Relaxed surfaces of DyNiAl (P-62m)

Miller indices refer to the conventional cell with roughly a = 6.9 Å, c = 3.9 Å. A slab's termination, or an adsorbate's site, needn't be the most stable one. Unless it was free, the lattice is the bulk crystal's, which may come from another functional.

A (11-21) slab (9 Al, 9 Dy and 9 Ni atoms), relaxed in RPBE with the first 15 atoms held:
27
Lattice="8.0467 0 0 -1.091 7.9724 0 0 0 21.9828" pbc="T T F"
Dy 4.46 1.388 6.718
Ni 6.058 3.671 6.669
Dy 0.77 4.607 6.718
Ni 2.816 6.499 6.669
Al 7.631 1.687 7.054
Al 0.637 7.789 7.054
Dy 5.698 6.531 7.377
Al 3.678 4.216 7.746
Ni 1.942 2.226 7.78
Ni 5.978 0.703 9.045
Ni -0.114 6.018 9.045
Dy 6.444 3.549 9.265
Dy 2.643 6.866 9.265
Al 3.647 2.017 9.66
Al 1.504 3.886 9.66
Dy 0.685 0.785 9.913
Ni 3.875 4.441 10.39
Al 5.591 6.408 10.356
Ni 2.905 0.254 11.772
Ni -0.142 2.912 11.772
Dy 5.638 1.121 11.872
Dy 0.346 5.738 11.872
Al 5.616 4.323 12.313
Al 3.521 6.15 12.313
Dy 2.589 2.967 12.422
Ni 5.932 6.799 12.696
Al 0.583 0.669 12.914

A (11-21) slab with C added as an adsorbate (9 Al, 1 C, 9 Dy and 9 Ni atoms), relaxed in RPBE with the first 12 atoms held:
28
Lattice="8.0467 0 0 -1.091 7.9724 0 0 0 21.9828" pbc="T T F"
Al 0.593 0.68 6.558
Ni 5.936 6.803 6.722
Dy 2.602 2.983 7.065
Al 5.623 4.32 7.154
Al 3.518 6.157 7.154
Dy 5.645 1.128 7.598
Dy 0.352 5.746 7.598
Ni 2.91 0.268 7.719
Ni -0.129 2.92 7.719
Al 5.601 6.42 9.045
Ni 3.91 4.481 9.126
Dy 0.688 0.788 9.567
Al 3.653 1.996 9.818
Al 1.483 3.89 9.818
Dy 6.466 3.609 10.168
Dy 2.699 6.896 10.168
Ni 5.966 0.807 10.457
Ni -0.009 6.02 10.457
Al 3.642 4.174 11.575
Ni 1.945 2.229 11.693
Dy 5.826 6.678 12.03
Al 7.587 1.837 12.403
Al 0.791 7.766 12.403
Dy 4.486 1.42 12.795
Dy 0.798 4.637 12.795
Ni 5.829 3.914 12.965
Ni 3.088 6.306 12.965
C 4.424 5.07 13.264

A (11-21) slab with C added as an adsorbate (9 Al, 1 C, 9 Dy and 9 Ni atoms), relaxed in RPBE with the first 12 atoms held:
28
Lattice="8.0467 0 0 -1.091 7.9724 0 0 0 21.9828" pbc="T T F"
Al 0.593 0.68 6.558
Ni 5.936 6.803 6.722
Dy 2.602 2.983 7.065
Al 5.623 4.32 7.154
Al 3.518 6.157 7.154
Dy 5.645 1.128 7.598
Dy 0.352 5.746 7.598
Ni 2.91 0.268 7.719
Ni -0.129 2.92 7.719
Al 5.601 6.42 9.045
Ni 3.91 4.481 9.126
Dy 0.688 0.788 9.567
Al 3.664 2.025 9.821
Al 1.444 3.89 9.804
Dy 2.711 6.917 10.15
Dy 6.422 3.591 10.267
Ni 5.986 0.744 10.412
Ni -0.017 6.016 10.482
Al 3.496 4.239 11.583
Ni 1.972 2.187 11.682
Dy 5.765 6.638 12.035
Al 7.714 1.666 12.375
Al 0.812 7.74 12.399
Dy 4.629 1.521 12.793
Dy 0.638 4.543 12.846
Ni 2.992 6.369 12.831
C 6.613 3.226 12.871
Ni 5.204 4.319 13.194

A (11-21) slab with C added as an adsorbate (9 Al, 1 C, 9 Dy and 9 Ni atoms), relaxed in RPBE with the first 15 atoms held:
28
Lattice="8.0467 0 0 -1.091 7.9724 0 0 0 21.9828" pbc="T T F"
Dy 4.46 1.388 6.718
Ni 6.058 3.671 6.669
Dy 0.77 4.607 6.718
Ni 2.816 6.499 6.669
Al 7.631 1.687 7.054
Al 0.637 7.789 7.054
Dy 5.698 6.531 7.377
Al 3.678 4.216 7.746
Ni 1.942 2.226 7.78
Ni 5.978 0.703 9.045
Ni -0.114 6.018 9.045
Dy 6.444 3.549 9.265
Dy 2.643 6.866 9.265
Al 3.647 2.017 9.66
Al 1.504 3.886 9.66
Dy 0.584 0.776 9.81
Ni 3.954 4.399 10.394
Al 5.656 6.377 10.379
Ni 2.489 0.759 11.73
Ni -0.012 2.908 11.712
Dy 5.508 0.982 11.884
Dy 0.541 5.85 11.885
C 2.533 7.368 11.873
Al 5.868 4.207 12.315
Al 3.777 5.969 12.373
Dy 2.66 3.169 12.55
Ni 6.078 6.715 12.741
Al 0.39 0.789 12.919

A (11-21) slab with C added as an adsorbate (9 Al, 1 C, 9 Dy and 9 Ni atoms), relaxed in RPBE with the first 15 atoms held:
28
Lattice="8.0467 0 0 -1.091 7.9724 0 0 0 21.9828" pbc="T T F"
Dy 4.46 1.388 6.718
Ni 6.058 3.671 6.669
Dy 0.77 4.607 6.718
Ni 2.816 6.499 6.669
Al 7.631 1.687 7.054
Al 0.637 7.789 7.054
Dy 5.698 6.531 7.377
Al 3.678 4.216 7.746
Ni 1.942 2.226 7.78
Ni 5.978 0.703 9.045
Ni -0.114 6.018 9.045
Dy 6.444 3.549 9.265
Dy 2.643 6.866 9.265
Al 3.647 2.017 9.66
Al 1.504 3.886 9.66
Dy 0.656 0.752 9.954
Ni 3.904 4.475 10.378
Al 5.622 6.444 10.414
Ni 3.01 0.299 11.755
Ni -0.112 3.022 11.755
Dy 5.719 1.081 11.87
Dy 0.295 5.813 11.87
C 6.573 7.534 11.936
Al 5.626 4.211 12.289
Al 3.41 6.145 12.289
Dy 2.645 3.032 12.435
Al 0.722 0.828 12.979
Ni 5.626 6.449 13.098

A (11-21) slab (9 Al, 9 Dy and 9 Ni atoms), relaxed in RPBE with the first 12 atoms held:
27
Lattice="8.0467 0 0 -1.091 7.9724 0 0 0 21.9828" pbc="T T F"
Al 0.593 0.68 6.558
Ni 5.936 6.803 6.722
Dy 2.602 2.983 7.065
Al 5.623 4.32 7.154
Al 3.518 6.157 7.154
Dy 5.645 1.128 7.598
Dy 0.352 5.746 7.598
Ni 2.91 0.268 7.719
Ni -0.129 2.92 7.719
Al 5.601 6.42 9.045
Ni 3.91 4.481 9.126
Dy 0.688 0.788 9.567
Al 3.658 2.027 9.828
Al 1.512 3.899 9.828
Dy 6.458 3.595 10.138
Dy 2.686 6.886 10.138
Ni 5.961 0.752 10.488
Ni -0.063 6.008 10.488
Ni 1.954 2.24 11.706
Al 3.696 4.236 11.716
Dy 5.709 6.543 12.113
Al 7.631 1.719 12.393
Al 0.668 7.793 12.393
Dy 4.459 1.41 12.772
Ni 6.073 3.694 12.759
Dy 0.792 4.609 12.772
Ni 2.836 6.517 12.759

A (11-21) slab with O added as an adsorbate (9 Al, 9 Dy, 9 Ni and 1 O atoms), relaxed in RPBE with the first 15 atoms held:
28
Lattice="8.0467 0 0 -1.091 7.9724 0 0 0 21.9828" pbc="T T F"
Dy 4.46 1.388 6.718
Ni 6.058 3.671 6.669
Dy 0.77 4.607 6.718
Ni 2.816 6.499 6.669
Al 7.631 1.687 7.054
Al 0.637 7.789 7.054
Dy 5.698 6.531 7.377
Al 3.678 4.216 7.746
Ni 1.942 2.226 7.78
Ni 5.978 0.703 9.045
Ni -0.114 6.018 9.045
Dy 6.444 3.549 9.265
Dy 2.643 6.866 9.265
Al 3.647 2.017 9.66
Al 1.504 3.886 9.66
Dy 0.673 0.774 9.883
Ni 3.887 4.48 10.37
Al 5.564 6.445 10.362
Ni 2.83 0.183 11.7
Ni -0.137 2.835 11.685
Dy 0.284 5.672 11.851
Dy 5.595 1.145 12.043
Al 3.446 6.157 12.254
Dy 2.687 2.947 12.52
Al 5.593 4.207 12.45
Ni 5.864 6.678 12.722
Al 0.564 0.589 12.856
O 4.728 2.795 13.246

A (11-21) slab with O added as an adsorbate (9 Al, 9 Dy, 9 Ni and 1 O atoms), relaxed in RPBE with the first 12 atoms held:
28
Lattice="8.0467 0 0 -1.091 7.9724 0 0 0 21.9828" pbc="T T F"
Al 0.593 0.68 6.558
Ni 5.936 6.803 6.722
Dy 2.602 2.983 7.065
Al 5.623 4.32 7.154
Al 3.518 6.157 7.154
Dy 5.645 1.128 7.598
Dy 0.352 5.746 7.598
Ni 2.91 0.268 7.719
Ni -0.129 2.92 7.719
Al 5.601 6.42 9.045
Ni 3.91 4.481 9.126
Dy 0.688 0.788 9.567
Al 1.502 3.897 9.828
Al 3.632 2.022 9.879
Dy 2.69 6.86 10.109
Dy 6.446 3.59 10.155
Ni 5.906 0.75 10.298
Ni -0.074 6.031 10.488
Ni 1.863 2.216 11.742
Al 3.658 4.211 11.72
Dy 5.661 6.642 12.193
Al 0.761 7.803 12.323
Al 7.587 1.74 12.485
Ni 6.012 3.799 12.737
Ni 2.765 6.408 12.725
Dy 0.739 4.633 12.77
Dy 4.571 1.349 12.877
O 6.545 0.504 13.387

A (11-21) slab with H added as an adsorbate (9 Al, 9 Dy, 1 H and 9 Ni atoms), relaxed in RPBE with the first 12 atoms held:
28
Lattice="8.0467 0 0 -1.091 7.9724 0 0 0 21.9828" pbc="T T F"
Al 0.593 0.68 6.558
Ni 5.936 6.803 6.722
Dy 2.602 2.983 7.065
Al 5.623 4.32 7.154
Al 3.518 6.157 7.154
Dy 5.645 1.128 7.598
Dy 0.352 5.746 7.598
Ni 2.91 0.268 7.719
Ni -0.129 2.92 7.719
Al 5.601 6.42 9.045
Ni 3.91 4.481 9.126
Dy 0.688 0.788 9.567
Al 3.669 2.026 9.838
Al 1.517 3.89 9.825
Dy 6.457 3.616 10.138
Dy 2.678 6.873 10.151
Ni -0.077 6.018 10.434
Ni 5.975 0.764 10.462
Ni 1.984 2.256 11.712
Al 3.704 4.264 11.737
Dy 5.711 6.601 12.175
Al 7.676 1.775 12.367
Al 0.71 7.808 12.368
Dy 0.836 4.69 12.748
Dy 4.525 1.393 12.796
Ni 6.084 3.738 12.751
Ni 2.973 6.575 12.855
H 4.129 7.36 13.762

A (11-21) slab with H added as an adsorbate (9 Al, 9 Dy, 1 H and 9 Ni atoms), relaxed in RPBE with the first 15 atoms held:
28
Lattice="8.0467 0 0 -1.091 7.9724 0 0 0 21.9828" pbc="T T F"
Dy 4.46 1.388 6.718
Ni 6.058 3.671 6.669
Dy 0.77 4.607 6.718
Ni 2.816 6.499 6.669
Al 7.631 1.687 7.054
Al 0.637 7.789 7.054
Dy 5.698 6.531 7.377
Al 3.678 4.216 7.746
Ni 1.942 2.226 7.78
Ni 5.978 0.703 9.045
Ni -0.114 6.018 9.045
Dy 6.444 3.549 9.265
Dy 2.643 6.866 9.265
Al 3.647 2.017 9.66
Al 1.504 3.886 9.66
Dy 0.68 0.78 9.899
Ni 3.878 4.462 10.375
Al 5.618 6.391 10.355
Ni 2.868 0.243 11.711
Ni -0.177 2.867 11.735
Dy 5.602 1.075 11.87
Dy 0.36 5.715 11.907
Al 5.592 4.281 12.287
Al 3.436 6.115 12.321
Dy 2.546 2.985 12.437
Ni 5.87 6.738 12.71
Al 0.543 0.629 12.884
H 2.173 5.122 13.212

A (11-21) slab with H added as an adsorbate (9 Al, 9 Dy, 1 H and 9 Ni atoms), relaxed in RPBE with the first 15 atoms held:
28
Lattice="8.0467 0 0 -1.091 7.9724 0 0 0 21.9828" pbc="T T F"
Dy 4.46 1.388 6.718
Ni 6.058 3.671 6.669
Dy 0.77 4.607 6.718
Ni 2.816 6.499 6.669
Al 7.631 1.687 7.054
Al 0.637 7.789 7.054
Dy 5.698 6.531 7.377
Al 3.678 4.216 7.746
Ni 1.942 2.226 7.78
Ni 5.978 0.703 9.045
Ni -0.114 6.018 9.045
Dy 6.444 3.549 9.265
Dy 2.643 6.866 9.265
Al 3.647 2.017 9.66
Al 1.504 3.886 9.66
Dy 0.678 0.799 9.914
Al 5.607 6.417 10.35
Ni 3.873 4.446 10.39
Ni 2.938 0.237 11.766
Dy 5.687 1.141 11.844
Ni -0.116 2.96 11.928
Dy 0.34 5.742 11.902
Al 5.605 4.34 12.294
Al 3.533 6.188 12.291
Dy 2.631 2.986 12.444
Ni 5.94 6.828 12.693
Al 0.62 0.664 12.911
H 0.681 3.85 13.103

A (11-21) slab with H added as an adsorbate (9 Al, 9 Dy, 1 H and 9 Ni atoms), relaxed in RPBE with the first 12 atoms held:
28
Lattice="8.0467 0 0 -1.091 7.9724 0 0 0 21.9828" pbc="T T F"
Al 0.593 0.68 6.558
Ni 5.936 6.803 6.722
Dy 2.602 2.983 7.065
Al 5.623 4.32 7.154
Al 3.518 6.157 7.154
Dy 5.645 1.128 7.598
Dy 0.352 5.746 7.598
Ni 2.91 0.268 7.719
Ni -0.129 2.92 7.719
Al 5.601 6.42 9.045
Ni 3.91 4.481 9.126
Dy 0.688 0.788 9.567
Al 3.654 2.024 9.821
Al 1.51 3.894 9.821
Dy 6.45 3.577 10.15
Dy 2.669 6.875 10.15
Ni 5.949 0.741 10.515
Ni -0.073 5.995 10.515
Ni 1.919 2.199 11.692
Al 3.676 4.213 11.706
Dy 5.692 6.524 12.149
Al 7.606 1.64 12.422
Al 0.594 7.758 12.422
Dy 4.385 1.367 12.765
Ni 6.054 3.622 12.757
Dy 0.76 4.53 12.765
Ni 2.768 6.489 12.757
H 0.01 0.012 13.361

A (11-21) slab with CH3 added as an adsorbate (9 Al, 1 C, 9 Dy, 3 H and 9 Ni atoms), relaxed in RPBE with the first 15 atoms held:
31
Lattice="8.0467 0 0 -1.091 7.9724 0 0 0 21.9828" pbc="T T F"
Dy 4.46 1.388 6.718
Ni 6.058 3.671 6.669
Dy 0.77 4.607 6.718
Ni 2.816 6.499 6.669
Al 7.631 1.687 7.054
Al 0.637 7.789 7.054
Dy 5.698 6.531 7.377
Al 3.678 4.216 7.746
Ni 1.942 2.226 7.78
Ni 5.978 0.703 9.045
Ni -0.114 6.018 9.045
Dy 6.444 3.549 9.265
Dy 2.643 6.866 9.265
Al 3.647 2.017 9.66
Al 1.504 3.886 9.66
Dy 0.678 0.777 9.984
Al 5.587 6.404 10.342
Ni 3.884 4.451 10.358
Ni 2.977 0.235 11.679
Ni -0.171 2.982 11.679
Dy 5.664 1.122 11.851
Dy 0.344 5.765 11.851
Al 5.613 4.346 12.29
Al 3.544 6.15 12.291
Dy 2.56 2.935 12.497
Ni 5.978 6.852 12.686
Al 0.649 0.744 13.04
C 1.526 1.756 14.671
H 1.249 2.815 14.849
H 2.613 1.626 14.855
H 1.045 1.208 15.498

A (11-21) slab with CH3 added as an adsorbate (9 Al, 1 C, 9 Dy, 3 H and 9 Ni atoms), relaxed in RPBE with the first 12 atoms held:
31
Lattice="8.0467 0 0 -1.091 7.9724 0 0 0 21.9828" pbc="T T F"
Al 0.593 0.68 6.558
Ni 5.936 6.803 6.722
Dy 2.602 2.983 7.065
Al 5.623 4.32 7.154
Al 3.518 6.157 7.154
Dy 5.645 1.128 7.598
Dy 0.352 5.746 7.598
Ni 2.91 0.268 7.719
Ni -0.129 2.92 7.719
Al 5.601 6.42 9.045
Ni 3.91 4.481 9.126
Dy 0.688 0.788 9.567
Al 3.67 2.021 9.834
Al 1.516 3.889 9.823
Dy 6.453 3.62 10.134
Dy 2.683 6.872 10.165
Ni -0.087 6.019 10.425
Ni 5.978 0.768 10.472
Ni 1.997 2.253 11.709
Al 3.698 4.268 11.732
Dy 5.711 6.594 12.182
Al 7.688 1.789 12.342
Al 0.715 7.807 12.373
Ni 6.091 3.729 12.741
Dy 0.833 4.702 12.734
Dy 4.528 1.377 12.795
Ni 3.005 6.58 12.922
C 4.197 7.299 14.494
H 5.264 7.024 14.671
H 5.23 0.326 14.988
H 3.637 6.638 15.183

A (11-21) slab with CH3 added as an adsorbate (9 Al, 1 C, 9 Dy, 3 H and 9 Ni atoms), relaxed in RPBE with the first 15 atoms held:
31
Lattice="8.0467 0 0 -1.091 7.9724 0 0 0 21.9828" pbc="T T F"
Dy 4.46 1.388 6.718
Ni 6.058 3.671 6.669
Dy 0.77 4.607 6.718
Ni 2.816 6.499 6.669
Al 7.631 1.687 7.054
Al 0.637 7.789 7.054
Dy 5.698 6.531 7.377
Al 3.678 4.216 7.746
Ni 1.942 2.226 7.78
Ni 5.978 0.703 9.045
Ni -0.114 6.018 9.045
Dy 6.444 3.549 9.265
Dy 2.643 6.866 9.265
Al 3.647 2.017 9.66
Al 1.504 3.886 9.66
Dy 0.68 0.782 9.891
Ni 3.9 4.434 10.415
Al 5.572 6.434 10.351
Ni 2.871 0.229 11.728
Ni -0.155 2.881 11.705
Dy 5.622 1.129 11.894
Dy 0.299 5.693 11.856
Al 3.473 6.16 12.275
Dy 2.604 2.93 12.425
Al 5.569 4.224 12.367
Ni 5.873 6.745 12.695
Al 0.552 0.628 12.873
C 4.862 2.963 14.053
H 5.213 1.941 14.314
H 3.874 3.06 14.562
H 5.503 3.614 14.675
